Relaxed point defects in SrY2Si3O10 (P-1)

Each is one defect in a periodic cell, named by the atoms that it adds and removes. Nearby atoms may have rearranged, and its site needn't be the most stable one. Unless it was free, the lattice is the bulk crystal's, which may come from another functional.

One O vacancy (O39Si12Sr4Y8, charge +2), loosely relaxed in r2SCAN:
63
Lattice="-6.5474 6.8783 0.011 0.3707 -4.0995 8.8261 6.978 6.9162 -0.0035" pbc="T T T"
O -2.214 6.23 0.131
Y -2.167 8.657 0.077
Y 4.579 8.702 0.125
Y -4.464 5.018 0.151
Si 1.16 1.76 0.359
O 4.72 6.311 0.379
Si 1.411 8.547 0.483
O 0.457 11.872 0.507
O 2.043 3.134 0.606
O 2.419 9.821 0.738
O 0.904 1.179 1.911
O 1.13 8.043 2.05
O -1.625 3.895 2.218
O -4.231 5.802 2.24
O 2.553 5.795 2.246
O -2.214 8.301 2.285
O 4.545 8.301 2.326
O -1.34 10.775 2.499
Y -1.946 6.065 2.642
Y 4.855 6.088 2.745
Si 1.268 -0.038 2.947
Sr 1.026 3.549 2.978
Si 1.537 6.802 3.031
Sr 1.135 10.487 2.978
Si -2.248 2.754 3.188
Si -2.019 9.562 3.323
O -0.015 -0.881 3.429
O 0.201 5.969 3.407
O -3.546 3.268 3.989
O 3.208 3.224 4.059
O 1.877 0.656 4.294
O -1.066 2.43 4.316
O 2.15 7.436 4.447
O -0.935 9.077 4.506
O -2.306 6.447 4.784
O 4.524 6.367 4.905
Si 2.913 0.154 5.488
O 0.775 3.724 5.545
O 0.95 10.466 5.548
Si 3.238 6.973 5.626
Si -0.586 2.933 5.782
Si -0.404 9.681 5.936
Sr -0.111 6.069 5.971
Sr -0.255 -1.009 6.07
Y -3.897 3.708 6.093
Y 2.881 3.662 6.173
O -4.338 5.825 6.331
O 3.074 1.408 6.529
O -3.214 1.391 6.637
O 5.092 3.813 6.642
O -1.658 3.877 6.568
O 2.447 5.955 6.584
O -0.442 1.546 6.687
O -0.043 8.436 6.952
Si -1.731 1.236 7.625
O -1.931 -0.297 7.973
O -1.534 6.74 8.238
O -4.041 3.501 8.396
O 0.107 -2.139 8.5
O 2.71 3.371 8.493
Si -0.499 7.991 8.491
O 0.359 4.676 8.623
Y 3.111 1.071 8.753

One O vacancy (O39Si12Sr4Y8, charge -2), loosely relaxed in r2SCAN:
63
Lattice="-6.5474 6.8783 0.011 0.3707 -4.0995 8.8261 6.978 6.9162 -0.0035" pbc="T T T"
Y 4.628 8.638 0.086
Y -2.136 8.674 0.076
Si 1.242 1.644 0.344
O 0.38 4.919 0.283
O 0.645 11.835 0.278
O -1.953 6.286 0.389
O 4.861 6.346 0.372
O 2.291 2.889 0.515
Si 1.508 8.508 0.484
O 2.536 9.801 0.638
O 0.928 1.203 1.916
O 1.286 8.066 2.065
O -4.245 5.791 2.215
O -2.256 8.311 2.313
O 4.558 8.314 2.301
O -1.572 3.893 2.451
O -1.265 10.743 2.492
Sr 1.01 3.757 2.743
Y 4.408 5.991 2.704
Y -1.909 6.092 2.702
Sr 1.162 10.575 2.812
Si 1.204 -0.082 2.893
Si 1.686 6.766 3.116
O -0.126 -0.867 3.308
Si -2.265 2.685 3.281
Si -2.05 9.597 3.293
O 0.184 6.029 3.361
O 3.166 3.35 3.943
O -3.613 3.224 3.989
O 1.808 0.56 4.279
O -1.226 2.262 4.503
O -1.085 9.083 4.542
O 1.745 7.636 4.66
O -2.341 6.403 4.811
O 4.393 6.58 4.919
O 0.839 10.584 5.436
Si 2.861 0.105 5.475
O 0.652 3.708 5.508
Si 3.008 7.056 5.589
Sr -0.408 -0.829 5.88
Si -0.675 2.888 5.899
Sr -0.1 6.125 5.921
Si -0.467 9.757 5.892
Y -4.013 3.571 6.11
Y 2.784 3.661 6.104
O -4.399 5.796 6.328
O 3.069 1.429 6.389
O 2.393 5.839 6.491
O -3.696 1.409 6.607
O -1.74 3.889 6.623
O 5.037 3.92 6.584
O -0.344 1.614 6.876
O -0.109 8.532 6.9
O -1.691 -0.172 8.21
O -1.428 6.733 8.199
Si -0.662 1.084 8.432
O -3.999 3.32 8.429
O 2.783 3.373 8.42
O 0.201 -2.232 8.465
Si -0.419 8.01 8.463
Y 2.933 0.938 8.66
O 0.42 4.628 8.681
Y -3.79 0.952 8.764

One O vacancy (O39Si12Sr4Y8, charge -4), loosely relaxed in r2SCAN:
63
Lattice="-6.5474 6.8783 0.011 0.3707 -4.0995 8.8261 6.978 6.9162 -0.0035" pbc="T T T"
Y -3.946 4.839 0.025
Y -2.174 8.609 0.03
Y 4.484 8.712 0.13
Si -0.118 5.767 0.154
O -1.781 6.371 0.309
Si 1.249 1.702 0.414
O 0.656 11.859 0.359
O 4.859 6.301 0.49
Si 1.303 8.246 0.462
O 2.241 2.995 0.637
O 2.314 9.634 0.751
O -2.404 3.943 1.797
O 0.977 1.239 2.003
O -4.157 5.869 2.246
O 1.061 8.092 2.177
O 2.577 5.828 2.345
O -2.173 8.317 2.3
O 4.618 8.349 2.448
O 5.203 3.938 2.554
Y -1.802 6.042 2.571
Sr 1.125 10.59 2.735
Y 4.833 6.151 2.816
Sr 1.08 3.678 2.898
Si 1.326 -0.044 2.966
Si -2.5 2.929 3.044
Si 1.483 6.806 3.079
O -0.007 -0.853 3.343
Si -2.014 9.564 3.332
O 0.225 5.948 3.611
O -1.189 3.363 3.94
O -3.757 3.206 3.998
O 3.178 3.184 4.027
O 1.905 0.567 4.357
O 2.125 7.448 4.429
O -0.966 9.076 4.52
O -2.263 6.403 4.771
O 4.4 6.279 4.924
Si -0.771 2.974 5.543
O 0.702 3.64 5.513
Si -3.585 6.916 5.531
O 0.863 10.559 5.55
O -0.901 1.441 5.69
Si 3.112 6.901 5.666
Si -0.445 9.718 5.943
Sr -0.137 5.989 6.105
Y -4.011 3.478 6.159
Y 2.782 3.548 6.178
Sr -0.354 -0.704 6.392
O -4.281 5.709 6.356
O 2.288 5.711 6.377
O 3.169 1.311 6.513
O -1.738 3.911 6.509
O -3.833 1.304 6.624
O 5.01 3.786 6.626
O -0.107 8.46 6.94
O -2.237 -0.547 7.865
O -1.464 6.734 8.292
O 2.937 3.424 8.425
O -3.953 3.421 8.479
Si -0.414 7.981 8.533
O 0.185 -2.206 8.581
O 0.351 4.754 8.567
Y 2.83 1.11 8.78

One O vacancy (O39Si12Sr4Y8, charge -3, atomic moments summing to 0.4 μB), loosely relaxed in r2SCAN:
63
Lattice="-6.5474 6.8783 0.011 0.3707 -4.0995 8.8261 6.978 6.9162 -0.0035" pbc="T T T"
Y -3.892 4.94 0.019
Y -2.139 8.543 0.008
Y 4.552 8.734 0.102
Si -0.26 5.373 0.177
O -1.783 6.281 0.306
Si 1.25 1.712 0.414
O 0.658 11.884 0.387
O 4.795 6.257 0.458
Si 1.411 8.501 0.481
O 2.19 3.044 0.621
O 2.348 9.784 0.778
O -2.432 3.949 1.801
O 0.981 1.265 2.004
O 1.084 8.027 2.056
O 2.584 5.81 2.306
O -4.155 5.897 2.271
O -2.15 8.322 2.285
O 4.606 8.357 2.416
O 5.212 3.946 2.564
Y -1.804 6.029 2.601
Y 4.835 6.158 2.829
Sr 1.126 10.659 2.818
Sr 1.086 3.686 2.914
Si 1.331 -0.007 2.981
Si -2.513 2.929 3.045
Si 1.514 6.8 3.048
Si -2.007 9.565 3.333
O -0.007 -0.814 3.361
O 0.238 5.981 3.587
O -1.194 3.38 3.934
O -3.764 3.196 4.011
O 3.19 3.182 4.043
O 1.901 0.613 4.372
O 2.148 7.459 4.388
O -0.959 9.074 4.522
O -2.272 6.422 4.776
O 4.382 6.253 4.923
Si -0.787 2.976 5.536
O 0.697 3.623 5.521
Si -3.594 6.933 5.537
O 0.844 10.565 5.561
O -0.947 1.445 5.669
Si 3.105 6.905 5.662
Si -0.453 9.706 5.954
Sr -0.161 5.993 6.057
Y -4.017 3.5 6.166
Y 2.77 3.555 6.186
Sr -0.372 -0.714 6.324
O -4.296 5.723 6.347
O 2.265 5.721 6.377
O 3.178 1.32 6.537
O -1.739 3.913 6.518
O -3.852 1.314 6.612
O 4.992 3.753 6.665
O -0.106 8.443 6.943
O -2.257 -0.548 7.853
O -1.423 6.687 8.307
O -3.922 3.44 8.499
O 2.82 3.405 8.519
Si -0.399 7.967 8.534
O 0.185 -2.249 8.565
O 0.392 4.623 8.568
Y 2.959 1.079 8.778

One O vacancy (O39Si12Sr4Y8, charge -1, atomic moments summing to 0.6 μB), loosely relaxed in r2SCAN:
63
Lattice="-6.5474 6.8783 0.011 0.3707 -4.0995 8.8261 6.978 6.9162 -0.0035" pbc="T T T"
Y -2.142 8.67 0.063
Y 4.621 8.662 0.07
Si 1.243 1.653 0.349
O 0.405 4.955 0.307
O 0.638 11.859 0.292
O -1.941 6.298 0.399
O 4.838 6.345 0.362
Si 1.482 8.534 0.448
O 2.285 2.907 0.54
O 2.523 9.809 0.62
O 0.926 1.202 1.921
O 1.191 8.097 2.026
O -4.243 5.796 2.229
O -2.26 8.333 2.304
O 4.579 8.333 2.288
O -1.577 3.915 2.483
O -1.283 10.767 2.495
Y 4.512 6.036 2.665
Y -1.905 6.119 2.713
Sr 0.964 3.7 2.775
Sr 1.159 10.58 2.819
Si 1.214 -0.073 2.906
Si 1.651 6.819 3.048
O -0.136 -0.845 3.312
Si -2.271 2.694 3.291
O 0.209 6.017 3.344
Si -2.068 9.613 3.295
O -3.632 3.199 3.994
O 3.142 3.352 3.952
O 1.814 0.562 4.296
O -1.231 2.239 4.503
O -1.092 9.098 4.536
O 1.821 7.554 4.598
O -2.33 6.404 4.825
O 4.364 6.521 4.857
O 0.842 10.578 5.44
Si 2.867 0.089 5.486
O 0.653 3.688 5.483
Si 3.034 7.03 5.608
Sr -0.401 -0.839 5.913
Si -0.673 2.873 5.898
Sr -0.098 6.089 5.943
Si -0.471 9.758 5.893
Y -4.007 3.571 6.116
Y 2.78 3.623 6.116
O -4.398 5.791 6.348
O 3.065 1.394 6.44
O 2.401 5.799 6.462
O -3.692 1.382 6.608
O -1.739 3.877 6.613
O 5.031 3.916 6.59
O -0.328 1.608 6.882
O -0.108 8.522 6.891
O -1.676 -0.16 8.229
O -1.439 6.738 8.205
Si -0.644 1.097 8.446
O -3.99 3.334 8.435
O 2.771 3.353 8.449
O 0.201 -2.224 8.471
Si -0.42 8.01 8.455
O 0.417 4.654 8.598
Y 2.963 0.945 8.677
Y -3.782 0.975 8.794

One O vacancy (O39Si12Sr4Y8, charge +1, atomic moments summing to 0.5 μB), loosely relaxed in r2SCAN:
63
Lattice="-6.5474 6.8783 0.011 0.3707 -4.0995 8.8261 6.978 6.9162 -0.0035" pbc="T T T"
Y -2.134 8.708 0.122
Y 4.639 8.683 0.118
Si 1.467 8.623 0.247
O 0.638 11.895 0.327
Si 1.243 1.699 0.379
O 4.801 6.314 0.378
O -2.024 6.385 0.47
O 2.22 3.007 0.599
O 0.413 5.486 0.64
O 2.511 9.839 0.595
O 1.051 7.985 1.75
O 0.928 1.164 1.936
O 2.497 5.704 2.019
Si 1.037 6.386 2.019
O -4.283 5.738 2.259
O -2.254 8.29 2.345
O 4.601 8.297 2.334
O -1.355 10.753 2.393
O -1.562 3.877 2.582
Y 4.691 6.065 2.731
Y -2.089 6.051 2.805
Sr 1.144 10.49 2.84
Si 1.2 -0.106 2.93
Sr 0.942 3.466 2.998
O 0.134 5.997 3.271
Si -2.05 9.598 3.289
O -0.132 -0.895 3.355
Si -2.262 2.642 3.364
O -3.648 3.123 4.03
O 3.169 3.312 3.969
O 1.801 0.539 4.317
O -1.005 9.159 4.503
O -1.218 2.177 4.593
O -2.349 6.401 4.904
O 4.384 6.437 4.863
Si 2.841 0.103 5.536
O 0.678 3.659 5.496
O 0.892 10.599 5.474
Si 3.061 7.026 5.591
Si -0.429 9.785 5.904
Sr -0.375 -0.833 6.026
Si -0.638 2.859 5.969
Sr -0.116 6.03 5.984
Y -3.969 3.606 6.146
Y 2.837 3.663 6.091
O 2.14 -1.052 6.426
O 2.357 5.825 6.434
O 3.033 1.423 6.463
O -3.669 1.382 6.601
O 5.072 3.928 6.62
O -1.71 3.871 6.656
O -0.085 8.522 6.885
O -0.217 1.66 7.028
O -1.444 6.769 8.199
O -1.522 -0.091 8.394
O 2.806 3.406 8.368
O 0.417 4.756 8.381
Si -0.396 8.028 8.449
O 0.197 -2.192 8.509
O -3.966 3.407 8.459
Y 3.131 0.982 8.628
Si -0.639 1.258 8.577
Y -3.799 1.026 8.801

One O vacancy (O99Si30Sr10Y20), loosely relaxed in r2SCAN:
159
Lattice="-7.1334 4.0805 -8.8189 -0.8012 -9.6951 -8.8337 -13.7407 -6.9351 0.0107" pbc="T T T"
O -20.741 -11.336 -15.721
O -17.329 -11.099 -15.365
O -12.357 -6.696 -15.431
O -16.442 -8.627 -15.142
O -9.722 -8.57 -15.136
Y -10.107 -6.372 -14.906
Sr -13.951 -8.853 -14.817
Si -13.403 -5.673 -14.709
Si -6.652 -5.66 -14.747
Si -17.18 -9.829 -14.352
O -14.715 -6.493 -14.261
O -7.979 -6.457 -14.296
O -18.544 -9.305 -13.68
O -11.797 -9.245 -13.647
O -6.044 -5.047 -13.36
O -13.04 -11.925 -13.332
O -12.809 -5.042 -13.327
O -16.184 -10.329 -13.119
O -9.253 -3.441 -13.11
O -17.439 -13.024 -12.787
O -17.242 -6.073 -12.846
O -10.471 -6.118 -12.763
Si -18.704 -5.591 -12.333
O -14.281 -8.872 -12.162
O -7.527 -8.863 -12.201
O -7.311 -2.022 -12.185
Si -12.047 -12.446 -12.105
Si -11.826 -5.564 -12.093
Si -5.057 -5.55 -12.121
Si -8.843 -9.677 -11.758
Si -15.599 -9.691 -11.734
Sr -15.093 -6.494 -11.682
Si -8.636 -2.812 -11.74
Sr -15.273 -13.418 -11.632
Y -18.919 -8.984 -11.557
Y -5.4 -8.944 -11.563
Sr -8.284 -6.511 -11.63
Sr -8.113 0.324 -11.564
Y -12.16 -8.948 -11.51
O -19.38 -6.806 -11.485
Y -11.938 -2.066 -11.549
O -12.578 -6.754 -11.297
O -5.791 -6.756 -11.331
O -18.626 -4.325 -11.271
O -11.903 -11.178 -11.089
O -11.669 -4.284 -11.095
O -4.909 -4.276 -11.115
O -16.645 -8.657 -11.022
O -9.894 -8.66 -11.03
O -3.14 -8.623 -11.045
O -9.678 -1.776 -11.02
O -8.48 -10.93 -10.772
O -15.023 -4.039 -10.763
O -15.245 -10.936 -10.733
O -8.28 -4.052 -10.739
O -16.598 -12.677 -9.372
O -9.834 -12.67 -9.409
O -16.377 -5.786 -9.437
O -9.624 -5.77 -9.373
O -9.424 1.128 -9.376
O -14.728 -14.728 -9.166
Si -15.558 -11.419 -9.16
Si -8.797 -11.411 -9.202
O -12.137 -9.151 -9.162
O -5.384 -9.127 -9.226
O -7.741 -7.809 -9.151
Si -15.344 -4.524 -9.192
Si -8.582 -4.514 -9.161
O -18.712 -2.284 -9.246
O -11.93 -2.25 -9.209
O -5.175 -2.238 -9.236
O -14.294 -0.942 -9.154
Si -8.384 2.392 -9.187
O -7.539 -0.923 -9.145
Y -18.516 -4.631 -8.974
Y -11.94 -11.492 -8.855
Y -5.183 -11.48 -8.887
O -14.495 -7.87 -8.926
Y -11.723 -4.61 -8.872
Y -4.95 -4.575 -8.87
Y -9.938 -7.951 -8.759
Y -3.186 -7.932 -8.773
Y -16.493 -1.078 -8.765
Y -16.694 -7.967 -8.74
Y -9.75 -1.062 -8.74
Si -13.305 -14.949 -8.48
O -14.142 -11.635 -8.455
O -7.382 -11.616 -8.494
Si -6.319 -8.026 -8.46
O -13.928 -4.74 -8.488
O -7.159 -4.721 -8.468
Si -12.875 -1.148 -8.454
Si -6.108 -1.138 -8.469
O -6.951 2.164 -8.522
O -16.498 -10.319 -8.399
O -9.738 -10.311 -8.444
O -2.975 -10.283 -8.424
O -16.298 -3.432 -8.439
O -9.522 -3.409 -8.404
O -12.254 -13.698 -8.271
Si -13.037 -8.081 -8.31
O -5.074 0.133 -8.301
O -12.023 -6.785 -8.199
O -5.282 -6.767 -8.247
O -11.838 0.112 -8.239
O -6.631 -8.507 -6.885
O -13.183 -1.619 -6.878
O -6.391 -1.601 -6.888
O -13.218 -8.516 -6.697
O -11.948 -10.835 -6.557
O -9.949 -8.286 -6.551
O -18.557 -3.924 -6.644
O -11.786 -3.896 -6.586
O -4.974 -3.869 -6.594
O -16.788 -8.281 -6.52
O -3.223 -8.224 -6.546
O -9.802 -1.357 -6.518
O -15.897 -5.805 -6.332
O -9.146 -5.768 -6.293
O -2.318 -5.738 -6.258
Y -9.689 -10.513 -6.131
Y -16.308 -3.623 -6.097
Y -9.513 -3.577 -6.075
Y -2.662 -3.537 -6.07
Sr -13.568 -12.911 -5.999
Sr -13.412 -6.008 -6.024
Sr -6.627 -6.013 -6.018
Sr -6.415 0.889 -6.042
Si -12.839 -2.865 -5.878
Si -6.038 -2.854 -5.891
Si -12.86 -9.771 -5.662
Si -16.635 -6.998 -5.529
Si -9.854 -7.012 -5.542
Si -3.083 -6.962 -5.523
O -7.375 -3.653 -5.464
Si -9.646 -0.083 -5.51
O -14.169 -3.665 -5.449
O -14.27 -10.51 -5.299
O -11.247 -6.545 -4.883
O -4.455 -6.436 -4.866
O -4.253 0.486 -4.874
O -5.471 -2.22 -4.496
O -15.649 -7.513 -4.302
O -8.847 -7.503 -4.316
O -8.638 -0.614 -4.304
O -3.111 -3.286 -3.955
O -9.883 -3.292 -3.943
O -13.713 -6.095 -3.375
O -6.932 -6.059 -3.375
Si -4.47 -2.745 -3.282
Si -15.038 -6.893 -2.922
Si -8.25 -6.872 -2.938
Y -11.577 -6.156 -2.756
Sr -7.694 -3.708 -2.814
O -11.986 -3.969 -2.511
O -5.199 -3.952 -2.491
O -4.319 -1.468 -2.279
O -9.316 -5.863 -2.223
O -0.964 -1.217 -1.946
